Relaxed structures: SrY4Se5

In SrY4Se5, every Se atom was replaced by S or Te. Each began in the structure of SrY4Se5, and the atoms and the lattice relaxed within its symmetry.

SrY4S5 (R-3m), relaxed in PBEsol (VASP):
{"group": "R-3m", "cell": {"a": 3.921, "c": 48.105}, "sites": [["S", "3b", 0, 0, 0.5], ["S", "6c", 0, 0, 0.1025], ["S", "6c", 0, 0, 0.2953], ["Sr", "3a", 0, 0, 0], ["Y", "6c", 0, 0, 0.1994], ["Y", "6c", 0, 0, 0.4045]]}

SrY4Te5 (R-3m), relaxed in PBEsol (VASP):
{"group": "R-3m", "cell": {"a": 4.377, "c": 53.223}, "sites": [["Sr", "3a", 0, 0, 0], ["Te", "3b", 0, 0, 0.5], ["Te", "6c", 0, 0, 0.1025], ["Te", "6c", 0, 0, 0.2953], ["Y", "6c", 0, 0, 0.1998], ["Y", "6c", 0, 0, 0.4048]]}

SrY4S5 (R-3m), held on the lattice of SrY4Se5, relaxed in r2SCAN (VASP):
{"group": "R-3m", "cell": {"a": 4.141, "c": 50.566}, "sites": [["S", "3b", 0, 0, 0.5], ["S", "6c", 0, 0, 0.1027], ["S", "6c", 0, 0, 0.2946], ["Sr", "3a", 0, 0, 0], ["Y", "6c", 0, 0, 0.2003], ["Y", "6c", 0, 0, 0.4058]]}

SrY4S5 (R-3m), held on the lattice of SrY4Se5, relaxed in PBEsol (VASP):
{"group": "R-3m", "cell": {"a": 4.09, "c": 49.994}, "sites": [["S", "3b", 0, 0, 0.5], ["S", "6c", 0, 0, 0.1029], ["S", "6c", 0, 0, 0.2943], ["Sr", "3a", 0, 0, 0], ["Y", "6c", 0, 0, 0.1997], ["Y", "6c", 0, 0, 0.4057]]}
